Relaxed structures from a DFT study of S substituting for Ru at the coincidence interface of RuAl(110) with Ti(0001)

They can include metastable forms and reference structures, such as a clean host or a free molecule. Learned potentials proposed many of the starting structures, and made any amorphous part.

A slab (Al60Ru59STi72, net moment 18.6 μB), relaxed in r2SCAN with the first 38 atoms held:
192
Lattice="8.9482 4.2182 0 -2.9827 12.6547 0 0 0 32.91" pbc="T T F"
Ti -0.05 1.439 13.501
Ti 7.728 8.187 13.545
Ti 4.975 8.47 13.54
Ti 6.72 10.925 13.5
Ti 3.974 11.203 13.536
Ti 5.659 13.474 13.548
Ti 2.778 13.701 13.467
Ti -0.127 13.909 13.457
Ti 6.041 5.853 13.583
Ti 3.259 6.085 13.623
Ti 0.498 6.358 13.594
Ti 2.273 8.807 13.621
Ti -0.477 9.043 13.622
Ti 1.592 3.727 13.684
Ti 1.17 11.446 13.688
Ti -1.696 11.624 13.747
Ti 4.458 3.516 13.753
Ti 4.365 16.001 13.763
Ru 5.856 7.551 15.637
Ru 5.816 11.782 15.647
Ru -0.094 3.385 15.675
Ru -0.136 7.584 15.672
Ru 2.866 7.565 15.673
Ru 2.815 11.728 15.696
Ru 5.859 3.344 15.783
Ru 2.894 3.369 15.753
Ru -0.166 11.747 15.761
Ru 5.826 15.987 15.783
Al 1.38 1.241 15.922
Al 1.354 13.876 15.913
Al 4.407 5.44 16.011
Al 7.379 5.45 15.969
Al 1.424 5.458 16.01
Al -1.681 9.682 16.003
Al 1.304 9.677 16.021
Al 4.324 9.673 15.977
Al 7.343 9.678 15.965
Al 4.301 13.88 15.953
S 1.704 10.861 4.832
Ti -0.15 12.172 6.255
Ti 3.545 9.549 6.356
Ti 1.547 2.157 6.5
Ti 3.2 4.533 6.532
Ti 7.646 6.659 6.481
Ti 4.787 6.911 6.546
Ti -0.811 7.29 6.525
Ti 6.436 9.23 6.534
Ti 4.237 14.452 6.514
Ti 5.894 16.746 6.541
Ti 6.022 4.331 6.598
Ti 0.368 4.745 6.582
Ti 2.018 7.087 6.569
Ti 0.776 9.609 6.617
Ti -1.956 9.872 6.59
Ti 5.342 11.817 6.577
Ti 2.554 12.192 6.593
Ti 1.416 14.699 6.564
Ti 0.068 1.5 8.75
Ti 4.99 8.526 8.738
Ti -1.665 11.562 8.708
Ti -0.059 13.807 8.651
Ti 1.774 3.764 8.777
Ti 6.213 5.962 8.764
Ti 3.37 6.111 8.807
Ti 0.575 6.389 8.793
Ti 7.843 8.253 8.771
Ti 2.264 8.704 8.795
Ti 6.717 10.837 8.78
Ti 3.878 11.033 8.751
Ti 1.062 11.308 8.777
Ti 5.517 13.436 8.794
Ti 2.783 13.735 8.814
Ti 4.434 16.018 8.81
Ti 4.556 3.611 8.851
Ti -0.612 8.909 8.852
Ti 1.476 2.198 11.222
Ti 7.584 6.621 11.223
Ti 4.792 6.872 11.241
Ti -0.793 7.381 11.238
Ti 6.47 9.255 11.241
Ti 3.677 9.514 11.218
Ti 5.327 11.855 11.201
Ti 2.512 12.059 11.228
Ti -0.302 12.258 11.224
Ti 1.331 14.634 11.222
Ti 5.982 4.267 11.318
Ti 3.147 4.517 11.327
Ti 0.348 4.769 11.283
Ti 2.003 7.148 11.276
Ti 0.898 9.739 11.268
Ti -1.911 9.967 11.26
Ti 4.207 14.418 11.252
Ti 5.841 16.685 11.297
Al 7.34 7.562 17.946
Ru -0.113 1.237 17.973
Al 1.374 3.341 17.967
Al 4.355 3.335 17.993
Ru -0.124 5.446 17.988
Ru 2.875 5.448 18.009
Ru 5.861 5.45 18.001
Al -1.633 7.552 17.954
Al 1.363 7.556 17.961
Al 4.355 7.559 17.952
Ru -0.147 9.661 18.013
Ru 2.851 9.663 17.999
Ru 5.837 9.663 17.98
Al -1.626 11.774 17.993
Al 1.356 11.77 17.973
Al 4.331 11.768 17.951
Ru -0.127 13.885 17.958
Ru 2.839 13.872 17.964
Ru 5.812 13.874 17.99
Al 4.346 15.99 17.998
Al 1.373 1.227 20.094
Ru -0.125 3.336 20.077
Ru 2.855 3.338 20.091
Ru 5.839 3.33 20.096
Al 1.369 5.447 20.109
Al 4.355 5.445 20.118
Al 7.339 5.444 20.106
Ru -0.13 7.553 20.077
Ru 2.859 7.552 20.078
Ru 5.843 7.555 20.076
Al -1.636 9.658 20.108
Al 1.369 9.658 20.119
Al 4.339 9.66 20.112
Al 7.331 9.664 20.099
Ru -0.128 11.77 20.093
Ru 2.851 11.77 20.085
Ru 5.828 11.767 20.078
Al 1.361 13.88 20.095
Al 4.33 13.877 20.102
Ru 5.837 15.99 20.09
Ru -0.124 1.226 22.209
Al 1.364 3.334 22.19
Al 4.346 3.335 22.196
Ru -0.122 5.444 22.207
Ru 2.855 5.444 22.22
Ru 5.837 5.446 22.214
Al -1.623 7.553 22.184
Al 1.37 7.558 22.194
Al 4.341 7.558 22.194
Al 7.333 7.552 22.185
Ru -0.133 9.662 22.203
Ru 2.855 9.66 22.243
Ru 5.841 9.66 22.201
Al -1.623 11.771 22.193
Al 1.372 11.765 22.201
Al 4.337 11.764 22.198
Ru -0.124 13.879 22.21
Ru 2.852 13.881 22.216
Ru 5.827 13.878 22.208
Al 4.345 15.99 22.195
Al 1.367 1.227 24.307
Ru -0.128 3.329 24.29
Ru 2.852 3.336 24.291
Ru 5.841 3.334 24.292
Al 1.347 5.438 24.328
Al 4.355 5.436 24.325
Al 7.328 5.442 24.308
Ru -0.129 7.557 24.282
Ru 2.853 7.56 24.348
Ru 5.838 7.554 24.283
Al -1.627 9.662 24.296
Al 1.343 9.662 24.301
Al 4.366 9.659 24.3
Al 7.333 9.66 24.296
Ru -0.128 11.769 24.286
Ru 5.836 11.763 24.284
Al 1.355 13.887 24.323
Al 4.361 13.884 24.327
Ru 5.838 15.995 24.293
Ru 2.856 11.762 24.352
Ru -0.127 1.224 26.403
Al 4.346 3.333 26.385
Al 1.351 3.351 26.383
Ru -0.173 5.418 26.417
Ru 5.857 5.409 26.415
Ru 2.847 5.452 26.41
Al 1.292 7.489 26.361
Al 4.408 7.485 26.361
Al 7.322 7.513 26.371
Al -1.62 7.552 26.362
Ru -0.151 9.668 26.377
Ru 5.86 9.651 26.377
Al -1.612 11.807 26.375
Al 1.302 11.835 26.365
Al 4.418 11.832 26.364
Ru -0.147 13.912 26.413
Ru 2.861 13.868 26.409
Ru 5.88 13.903 26.417
Al 4.358 15.97 26.385

A slab (Al60Ru59STi72, net moment 19.8 μB), relaxed in r2SCAN with the first 38 atoms held:
192
Lattice="8.9482 4.2182 0 -2.9827 12.6547 0 0 0 32.91" pbc="T T F"
Ti -0.05 1.439 13.501
Ti 7.728 8.187 13.545
Ti 4.975 8.47 13.54
Ti 6.72 10.925 13.5
Ti 3.974 11.203 13.536
Ti 5.659 13.474 13.548
Ti 2.778 13.701 13.467
Ti -0.127 13.909 13.457
Ti 6.041 5.853 13.583
Ti 3.259 6.085 13.623
Ti 0.498 6.358 13.594
Ti 2.273 8.807 13.621
Ti -0.477 9.043 13.622
Ti 1.592 3.727 13.684
Ti 1.17 11.446 13.688
Ti -1.696 11.624 13.747
Ti 4.458 3.516 13.753
Ti 4.365 16.001 13.763
Ru 5.856 7.551 15.637
Ru 5.816 11.782 15.647
Ru -0.094 3.385 15.675
Ru -0.136 7.584 15.672
Ru 2.866 7.565 15.673
Ru 2.815 11.728 15.696
Ru 5.859 3.344 15.783
Ru 2.894 3.369 15.753
Ru -0.166 11.747 15.761
Ru 5.826 15.987 15.783
Al 1.38 1.241 15.922
Al 1.354 13.876 15.913
Al 4.407 5.44 16.011
Al 7.379 5.45 15.969
Al 1.424 5.458 16.01
Al -1.681 9.682 16.003
Al 1.304 9.677 16.021
Al 4.324 9.673 15.977
Al 7.343 9.678 15.965
Al 4.301 13.88 15.953
Ti 1.515 2.214 6.514
Ti 7.644 6.652 6.513
Ti 4.829 6.882 6.53
Ti 2.022 7.128 6.536
Ti -0.786 7.368 6.516
Ti 6.493 9.225 6.527
Ti 3.681 9.456 6.525
Ti 0.88 9.703 6.537
Ti -1.93 9.943 6.523
Ti 5.337 11.821 6.499
Ti 2.509 12.053 6.511
Ti -0.308 12.279 6.541
Ti 4.188 14.402 6.516
Ti 1.355 14.64 6.521
Ti 5.998 4.297 6.557
Ti 3.182 4.544 6.562
Ti 0.365 4.78 6.551
Ti 5.829 16.718 6.558
Ti 6.708 10.845 8.742
Ti 3.888 11.079 8.739
Ti 5.564 13.434 8.745
Ti 2.744 13.665 8.74
Ti 0.077 1.473 8.754
Ti 4.551 3.586 8.815
Ti 1.738 3.806 8.803
Ti 6.203 5.92 8.766
Ti 3.38 6.157 8.788
Ti 0.571 6.392 8.778
Ti 7.866 8.253 8.78
Ti 5.051 8.493 8.782
Ti 2.238 8.731 8.796
Ti -0.574 8.972 8.778
Ti 1.073 11.315 8.781
Ti -1.746 11.541 8.808
Ti -0.086 13.897 8.751
Ti 4.379 16.001 8.817
Ti 1.462 2.2 11.226
Ti 7.578 6.623 11.224
Ti 4.794 6.871 11.242
Ti -0.788 7.393 11.222
Ti 6.478 9.265 11.24
Ti 3.678 9.512 11.231
Ti 5.326 11.85 11.189
Ti 2.502 12.054 11.225
Ti 4.212 14.399 11.231
Ti 1.351 14.634 11.218
Ti 5.974 4.262 11.32
Ti 3.151 4.508 11.323
Ti 0.347 4.779 11.287
Ti 2.005 7.14 11.266
Ti 0.888 9.743 11.263
Ti -1.913 9.948 11.252
Ti -0.304 12.254 11.272
Ti 5.828 16.686 11.301
Al 7.342 7.563 17.948
Ru -0.113 1.239 17.973
Al 1.375 3.343 17.971
Al 4.353 3.336 17.994
Ru -0.124 5.447 17.988
Ru 2.874 5.449 18.01
Ru 5.861 5.451 18.002
Al -1.632 7.553 17.953
Al 1.362 7.557 17.961
Al 4.354 7.56 17.953
Ru -0.148 9.662 18.01
Ru 2.852 9.664 17.999
Ru 5.838 9.664 17.981
Al -1.626 11.776 17.994
Al 1.354 11.771 17.973
Al 4.331 11.769 17.953
Ru -0.128 13.887 17.958
Ru 2.837 13.874 17.962
Ru 5.813 13.875 17.988
Al 4.348 15.992 18
Al 1.374 1.23 20.096
Ru -0.123 3.339 20.081
Ru 2.855 3.339 20.096
Ru 5.838 3.333 20.095
Al 1.366 5.449 20.115
Al 4.352 5.448 20.117
Al 7.343 5.447 20.108
Ru -0.131 7.553 20.08
Ru 2.856 7.552 20.079
Ru 5.846 7.556 20.074
Al -1.632 9.659 20.104
Al 1.365 9.659 20.111
Al 4.343 9.661 20.112
Al 7.334 9.665 20.103
Ru -0.13 11.773 20.095
Ru 2.845 11.771 20.085
Ru 5.831 11.768 20.077
Al 1.357 13.882 20.095
Al 4.321 13.877 20.087
Ru 5.84 15.991 20.093
Ru -0.115 1.228 22.213
Al 1.364 3.339 22.194
Al 4.346 3.335 22.197
Ru 2.854 5.448 22.224
Ru 5.837 5.449 22.21
Ru -0.124 5.453 22.223
Al -1.61 7.56 22.198
Al 1.357 7.561 22.202
Al 4.348 7.562 22.183
Al 7.34 7.553 22.186
Ru -0.128 9.664 22.197
Ru 2.857 9.661 22.225
Ru 5.85 9.663 22.208
Al -1.61 11.769 22.209
Al 1.36 11.766 22.21
Al 4.339 11.762 22.186
Ru -0.125 13.875 22.219
Ru 2.849 13.882 22.21
Ru 5.81 13.883 22.178
Al 4.342 15.998 22.193
Al -1.696 9.662 24.212
Al 1.384 1.22 24.322
Ru -0.123 3.332 24.295
Ru 2.854 3.337 24.291
Ru 5.842 3.334 24.292
Al 1.345 5.45 24.335
Al 4.361 5.434 24.326
Al 7.325 5.449 24.299
Ru 2.864 7.56 24.334
Ru 5.84 7.559 24.275
Al 1.363 9.664 24.273
Al 4.35 9.66 24.293
Al 7.344 9.672 24.322
Ru 2.865 11.767 24.341
Ru 5.828 11.756 24.274
Al 1.352 13.88 24.318
Al 4.365 13.891 24.315
Ru 5.834 16.01 24.286
Ru -0.112 7.609 24.356
Ru -0.112 11.72 24.361
Ru -0.153 1.249 26.399
Al 1.371 3.326 26.385
Al 4.349 3.351 26.384
Ru -0.126 5.442 26.431
Ru 5.875 5.417 26.41
Ru 2.836 5.464 26.408
Al -1.663 7.485 26.371
Al 4.402 7.461 26.357
Al 1.382 7.575 26.441
Al 7.322 7.558 26.375
Ru 5.806 9.64 26.377
Ru -0.322 9.679 26.404
Al 1.394 11.747 26.449
Al -1.656 11.873 26.389
Al 4.415 11.857 26.365
Ru -0.099 13.884 26.426
Ru 2.851 13.861 26.391
Ru 5.905 13.906 26.413
Al 4.358 15.963 26.391
S 1.504 9.644 27.756
